Relaxed surfaces of RhCo2 (Fd-3m)

Miller indices refer to the conventional cell with roughly a = 6.6 Å. A slab's termination, or an adsorbate's site, needn't be the most stable one. Unless it was free, the lattice is the bulk crystal's, which may come from another functional.

A (110) slab (20 Co and 10 Rh atoms, net moment 49.3 μB), relaxed in r2SCAN with the first 12 atoms held:
30
Lattice="4.6713 0 0 0 6.6063 0 0 0 24.8505" pbc="T T F"
Co 3.503 1.652 10.673
Co 1.168 4.955 10.673
Rh 1.168 0.826 11.841
Co 0 3.303 11.841
Co 2.336 3.303 11.841
Rh 3.503 5.78 11.841
Co 3.503 1.652 13.009
Co 1.168 4.955 13.009
Co 0 0 14.177
Co 2.336 0 14.177
Rh 1.168 2.477 14.177
Rh 3.503 4.129 14.177
Co 0 3.303 7.276
Co 2.336 3.303 7.276
Rh 1.168 0.863 7.451
Rh 3.503 5.743 7.451
Co 3.503 1.612 8.232
Co 1.168 4.994 8.232
Co 0 0 9.55
Co 2.336 0 9.55
Rh 1.168 2.485 9.58
Rh 3.503 4.121 9.58
Co 3.503 1.7 15.353
Co 1.168 4.906 15.353
Rh 1.168 0.864 16.426
Rh 3.503 5.742 16.426
Co 0 3.303 16.631
Co 2.336 3.303 16.631
Co 3.503 1.334 17.612
Co 1.168 5.272 17.612

A (110) slab (40 Co and 20 Rh atoms, net moment 98.3 μB), relaxed in r2SCAN:
60
Lattice="6.6063 0 0 0 9.3427 0 0 0 26.0183" pbc="T T F"
Co 5.262 3.596 7.304
Co 1.345 5.742 7.283
Co 3.309 2.338 8.32
Co 3.304 4.671 8.272
Co 3.299 7.006 8.308
Co 3.3 0.003 8.395
Rh 0.852 3.515 8.522
Rh 5.758 5.827 8.515
Rh 0.862 8.132 8.547
Rh 5.753 1.216 8.556
Co 5.002 8.177 9.341
Co 1.614 1.173 9.374
Co 4.895 3.491 9.545
Co 1.704 5.851 9.518
Co 0.002 0.003 10.682
Rh 4.119 1.174 10.698
Co 6.605 2.333 10.71
Rh 2.495 3.501 10.731
Co 6.603 4.67 10.699
Rh 4.106 5.835 10.718
Co 0 7.011 10.693
Rh 2.487 8.178 10.69
Co 4.922 8.173 11.748
Co 1.67 1.173 11.801
Co 1.646 5.83 11.84
Co 4.97 3.51 11.889
Co 3.305 0.004 12.995
Rh 5.787 1.168 13.009
Co 3.305 2.332 13.024
Rh 0.827 3.501 13.026
Co 3.301 4.667 13.027
Rh 5.773 5.839 13.009
Co 3.301 7.011 12.992
Rh 0.827 8.177 12.993
Co 4.97 8.168 14.129
Co 1.67 1.163 14.217
Co 1.646 5.849 14.178
Co 4.922 3.505 14.27
Co 6.605 0.003 15.308
Rh 4.119 1.161 15.32
Co 0.002 2.332 15.337
Rh 2.487 3.501 15.328
Co 0 4.667 15.326
Rh 4.106 5.843 15.3
Co 6.603 7.009 15.319
Rh 2.495 8.178 15.288
Co 1.704 5.827 16.5
Co 4.895 8.187 16.473
Co 1.614 1.162 16.644
Co 5.002 3.501 16.677
Rh 5.753 1.119 17.462
Rh 0.862 3.547 17.471
Rh 5.758 5.851 17.503
Rh 0.852 8.163 17.496
Co 3.3 2.332 17.623
Co 3.299 4.672 17.711
Co 3.304 7.007 17.747
Co 3.309 9.34 17.699
Co 1.345 5.936 18.736
Co 5.262 8.082 18.714

A (111) slab (12 Co and 6 Rh atoms, net moment 29.3 μB), relaxed in r2SCAN with the first 6 atoms held:
18
Lattice="4.6713 0 0 -2.3357 4.0455 0 0 0 24.3521" pbc="T T F"
Rh -1.168 3.371 10.984
Co 3.503 0.674 11.461
Rh 1.168 2.023 11.938
Co 0 0 13.368
Co 2.336 0 13.368
Co -1.168 2.023 13.368
Rh 3.503 0.674 7.479
Co 1.168 2.023 7.571
Rh -1.168 3.371 8.236
Co 0.022 1.361 9.53
Co 2.314 1.361 9.53
Co 1.168 3.346 9.53
Rh 1.168 2.023 14.781
Co -1.168 3.371 15.285
Rh 3.503 0.674 15.815
Co 1.168 0.701 17.134
Co 0.023 2.683 17.134
Co 2.312 2.683 17.134

A (311) slab (48 Co and 24 Rh atoms, net moment 118.1 μB), relaxed in r2SCAN:
72
Lattice="4.6713 0 0 0 15.493 0 0 0 26.2912" pbc="T T F"
Co 3.503 3.266 7.404
Co 3.503 5.421 8.015
Co 1.168 12.709 8.149
Co 2.36 1.399 8.167
Co 4.647 1.399 8.167
Rh 1.168 6.762 8.153
Co 0.046 9.31 8.207
Co 2.29 9.31 8.207
Rh 3.503 14.414 8.168
Rh 1.168 3.85 8.465
Rh 3.503 11.595 8.616
Co 1.168 15.076 9.03
Co 3.503 7.507 9.092
Rh 3.503 3.19 9.949
Rh 1.168 10.891 10
Co 1.168 1.713 10.127
Co 2.35 5.653 10.086
Co 4.657 5.653 10.086
Co 0.024 13.366 10.122
Co 2.312 13.366 10.122
Co 3.503 9.51 10.192
Rh 3.503 0.376 10.423
Rh 1.168 8.12 10.464
Co 1.168 3.879 11.112
Co 3.503 11.63 11.193
Rh 3.503 7.385 11.917
Rh 1.168 15.149 11.884
Co 1.168 5.972 12.122
Co 3.503 13.755 12.105
Co 0.004 2.136 12.152
Co 2.332 2.136 12.152
Co 2.341 9.858 12.19
Co 4.666 9.858 12.19
Rh 3.503 4.582 12.397
Rh 1.168 12.337 12.422
Co 3.503 0.371 13.136
Co 1.168 8.08 13.155
Rh 1.168 3.868 13.894
Rh 3.503 11.607 13.869
Co 2.339 6.315 14.139
Co 4.668 6.315 14.139
Co 0.005 14.086 14.101
Co 2.33 14.086 14.101
Co 3.503 2.479 14.17
Co 1.168 10.188 14.186
Rh 1.168 1.066 14.374
Rh 3.503 8.795 14.407
Co 1.168 12.314 15.098
Co 3.503 4.572 15.179
Rh 3.503 0.33 15.827
Rh 1.168 8.074 15.869
Co 1.168 14.434 16.1
Co 0.015 2.798 16.205
Co 2.321 2.798 16.205
Co 3.503 6.738 16.164
Co 2.359 10.577 16.169
Co 4.648 10.577 16.169
Rh 1.168 5.261 16.342
Rh 3.503 13.053 16.291
Co 1.168 0.944 17.199
Co 3.503 8.868 17.261
Rh 1.168 12.349 17.675
Rh 3.503 4.601 17.827
Rh 3.503 1.689 18.138
Co 0.024 7.052 18.124
Co 2.311 7.052 18.124
Rh 1.168 9.53 18.123
Co 3.503 11.235 18.142
Co 2.381 14.634 18.084
Co 4.626 14.634 18.084
Co 1.168 3.029 18.276
Co 1.168 5.185 18.888

A (100) slab (32 Co and 16 Rh atoms, net moment 78.9 μB), relaxed in r2SCAN:
48
Lattice="4.6713 0 0 0 9.3427 0 0 0 27.5525" pbc="T T F"
Co 1.695 1.168 7.482
Co 1.695 5.839 7.482
Rh 2.272 3.503 8.239
Rh 2.272 8.175 8.239
Co 4.567 0.024 8.653
Co 4.567 2.312 8.653
Co 4.567 4.695 8.653
Co 4.567 6.983 8.653
Rh 2.367 1.168 9.816
Rh 2.367 5.839 9.816
Co 1.09 3.503 10.396
Co 1.09 8.175 10.396
Co 3.496 3.503 10.467
Co 3.496 8.175 10.467
Rh 4.653 1.168 11.313
Rh 4.653 5.839 11.313
Co 2.287 2.351 12.123
Co 2.287 4.656 12.123
Co 2.287 7.023 12.123
Co 2.287 9.327 12.123
Rh 4.632 3.503 12.956
Rh 4.632 8.175 12.956
Co 1.118 1.168 13.779
Co 3.454 1.168 13.773
Co 1.118 5.839 13.779
Co 3.454 5.839 13.773
Rh 2.297 3.503 14.596
Rh 2.297 8.175 14.596
Co 4.623 2.351 15.43
Co 4.623 4.656 15.43
Co 4.623 7.023 15.43
Co 4.623 9.327 15.43
Rh 2.317 1.168 16.239
Rh 2.317 5.839 16.239
Co 1.16 3.503 17.086
Co 1.16 8.175 17.086
Co 3.425 3.503 17.156
Co 3.425 8.175 17.156
Rh 0.032 1.168 17.737
Rh 0.032 5.839 17.737
Co 2.231 0.024 18.899
Co 2.231 2.312 18.899
Co 2.231 4.695 18.899
Co 2.231 6.983 18.899
Rh 4.607 3.503 19.313
Rh 4.607 8.175 19.313
Co 4.031 1.168 20.071
Co 4.031 5.839 20.071

A (211) slab (64 Co and 32 Rh atoms, net moment 157.3 μB), relaxed in r2SCAN:
96
Lattice="4.6713 0 0 0 22.8847 0 0 0 25.128" pbc="T T F"
Co 2.353 2.174 7.263
Co 4.654 2.174 7.263
Co 1.168 0.1 7.826
Co 3.503 5.4 7.776
Co 3.503 16.996 7.875
Rh 1.168 4.282 8.047
Rh 1.168 7.088 8.078
Co 1.168 11.502 8.052
Rh 1.168 18.646 8.145
Rh 1.168 15.876 8.18
Co 0.024 9.528 8.501
Co 2.311 9.528 8.501
Co 0.025 21.033 8.507
Co 2.311 21.033 8.507
Co 3.503 7.583 9.022
Co 1.168 13.524 9.026
Rh 3.503 0.467 9.105
Co 3.503 19.097 9.122
Co 1.168 1.89 9.224
Rh 3.503 11.862 9.218
Rh 3.503 3.3 9.298
Rh 3.503 14.799 9.319
Co 2.361 5.73 9.843
Co 4.646 5.73 9.843
Co 2.359 17.227 9.914
Co 4.648 17.227 9.914
Co 3.503 9.465 10.485
Co 3.503 20.987 10.518
Rh 1.168 22.443 10.542
Co 1.168 3.824 10.575
Rh 1.168 8.097 10.56
Rh 1.168 10.931 10.551
Co 1.168 15.287 10.627
Rh 1.168 19.616 10.622
Co 0.018 13.318 11.11
Co 2.318 13.318 11.11
Co 0.004 1.91 11.241
Co 2.332 1.91 11.241
Co 3.503 11.405 11.828
Co 3.503 0 11.866
Rh 3.503 4.305 11.918
Co 1.168 5.739 11.858
Rh 3.503 7.143 11.88
Rh 3.503 15.766 11.919
Co 1.168 17.193 11.958
Rh 3.503 18.633 11.953
Co 0 9.512 12.547
Co 2.335 9.512 12.547
Co 0 21.001 12.581
Co 2.336 21.001 12.581
Rh 1.168 0.485 13.248
Rh 1.168 3.323 13.21
Rh 1.168 11.88 13.175
Co 3.503 13.32 13.17
Rh 1.168 14.747 13.209
Co 3.503 1.889 13.27
Co 1.168 7.629 13.262
Co 1.168 19.108 13.3
Co 2.339 5.718 13.887
Co 4.668 5.718 13.887
Co 2.354 17.195 14.018
Co 4.653 17.195 14.018
Rh 3.503 10.897 14.506
Co 3.503 15.226 14.501
Co 3.503 3.804 14.553
Rh 3.503 8.07 14.586
Co 1.168 9.526 14.61
Rh 3.503 19.582 14.577
Co 1.168 21.048 14.643
Rh 3.503 22.416 14.568
Co 0.023 13.286 15.214
Co 2.313 13.286 15.214
Co 0.025 1.898 15.285
Co 2.31 1.898 15.285
Rh 1.168 4.328 15.83
Rh 1.168 15.714 15.809
Co 3.503 5.738 15.904
Rh 1.168 18.651 15.91
Rh 1.168 7.161 16.023
Co 1.168 11.416 16.006
Co 1.168 0.045 16.106
Co 3.503 16.989 16.102
Co 2.36 9.48 16.621
Co 4.647 9.48 16.621
Co 2.36 20.985 16.627
Co 4.647 20.985 16.627
Rh 3.503 14.637 16.948
Rh 3.503 0.54 17.05
Rh 3.503 11.867 16.983
Rh 3.503 3.346 17.081
Co 3.503 19.011 17.076
Co 3.503 7.528 17.302
Co 1.168 13.517 17.253
Co 1.168 2.228 17.352
Co 0.018 5.454 17.865
Co 2.318 5.454 17.865

A (210) slab (56 Co and 28 Rh atoms, net moment 138.3 μB), relaxed in r2SCAN:
84
Lattice="8.091 0 0 -2.697 12.0613 0 0 0 24.6804" pbc="T T F"
Co 3.254 5.613 7.24
Co 1.864 11.48 7.318
Rh 1.386 3.916 7.807
Rh 3.984 10.003 7.845
Co 6.802 0.542 7.94
Co 4.247 3.721 7.938
Co 1.363 6.653 7.999
Co -1.365 9.993 7.974
Rh 6.76 3.21 8.458
Co 3.379 7.579 8.507
Rh 1.311 9.313 8.451
Co 0.714 1.414 8.569
Co 4.756 1.455 8.606
Co -0.675 7.56 8.643
Rh 5.39 5.754 9.064
Rh 0.035 11.801 9.133
Co -0.093 5.387 9.219
Co 2.738 2.425 9.312
Co 5.417 8.488 9.305
Co 2.726 11.474 9.447
Rh 2.711 5.113 9.801
Rh 5.409 11.183 9.833
Co 0.677 3.264 10.11
Co 4.722 3.272 10.129
Co -0.679 9.358 10.104
Co 3.376 9.322 10.169
Rh 6.74 1.486 10.53
Rh 1.345 7.527 10.537
Co 6.749 4.203 10.837
Co 4.041 7.216 10.766
Co 1.384 1.213 10.855
Co 1.358 10.245 10.902
Rh -1.348 6.945 11.2
Rh 4.052 0.92 11.292
Co 0.663 5.132 11.526
Co 4.722 5.122 11.571
Co -0.659 11.166 11.639
Co 3.371 11.133 11.667
Rh 2.689 3.312 11.964
Rh 5.393 9.34 11.972
Co 5.394 3.015 12.34
Co 2.693 6.021 12.317
Co 0 9.046 12.34
Co 0.004 0.01 12.363
Rh 0.008 2.719 12.716
Rh 2.698 8.752 12.709
Co 0.659 6.926 13.042
Co 4.72 6.959 13.013
Co 6.066 0.908 13.109
Co 2.034 0.899 13.154
Rh 6.736 5.111 13.388
Rh 1.348 11.147 13.48
Co 4.039 1.828 13.843
Co 1.313 4.818 13.825
Co -1.358 7.847 13.779
Co 4.05 10.876 13.914
Rh -1.345 10.565 14.143
Rh 4.048 4.545 14.15
Co 4.715 8.77 14.512
Co 2.02 2.767 14.571
Co 6.066 2.759 14.551
Co 0.679 8.734 14.576
Rh 2.682 6.909 14.848
Rh -0.014 0.918 14.879
Co 5.365 6.618 15.234
Co -0.041 3.605 15.368
Co 2.674 9.604 15.375
Co 2.79 0.644 15.461
Rh -0.035 6.291 15.547
Rh 5.398 0.277 15.617
Co 0.675 10.532 16.038
Co 1.983 4.617 16.111
Co 6.032 4.575 16.074
Rh 4.028 2.821 16.223
Rh -1.311 8.779 16.229
Co 4.712 10.513 16.173
Co 6.541 2.309 16.743
Co 3.986 5.488 16.74
Co 1.365 8.099 16.707
Co -1.363 11.439 16.682
Rh 4.107 8.089 16.836
Rh 1.311 2.115 16.873
Co 7.534 0.418 17.441
Co 6.227 6.612 17.363

A (331) slab (28 Co and 14 Rh atoms, net moment 69 μB), relaxed in r2SCAN with the first 14 atoms held:
42
Lattice="4.6713 0 0 2.3357 10.1809 0 0 0 24.3807" pbc="T T F"
Rh 5.839 8.305 10.769
Co 3.503 2.411 10.959
Rh 3.503 6.698 11.148
Co 2.336 4.287 11.717
Co 4.671 4.287 11.717
Co 3.503 9.377 11.717
Rh 1.168 1.875 12.285
Co 5.839 6.162 12.475
Rh 3.503 0.268 12.664
Co 3.503 2.947 13.232
Co 2.336 8.038 13.232
Co 4.671 8.038 13.232
Rh 3.503 5.626 13.801
Co 3.503 9.913 13.99
Co 3.504 8.608 7.209
Co 2.32 3.142 7.277
Co 4.685 3.141 7.275
Rh 1.168 0.819 7.976
Co 1.168 5.01 7.972
Rh 5.84 9.358 8.271
Co 3.503 1.765 8.601
Co 2.339 6.989 8.617
Co 4.666 6.986 8.617
Rh 3.503 4.609 9.18
Co 3.504 8.816 9.475
Rh 1.167 2.973 9.713
Co 2.341 0.543 10.239
Co 4.664 0.542 10.238
Co 5.839 5.651 10.179
Rh 1.172 4.046 14.127
Co 2.319 1.575 14.743
Co 4.693 1.583 14.741
Co 5.829 6.687 14.767
Rh 5.84 9.371 15.215
Co 3.494 3.496 15.624
Rh 3.504 7.773 15.622
Co 1.172 0.15 16.345
Co 2.38 5.424 16.258
Co 4.702 5.358 16.279
Rh 1.17 2.932 16.558
Rh 3.512 1.337 16.877
Co 5.832 7.507 16.887
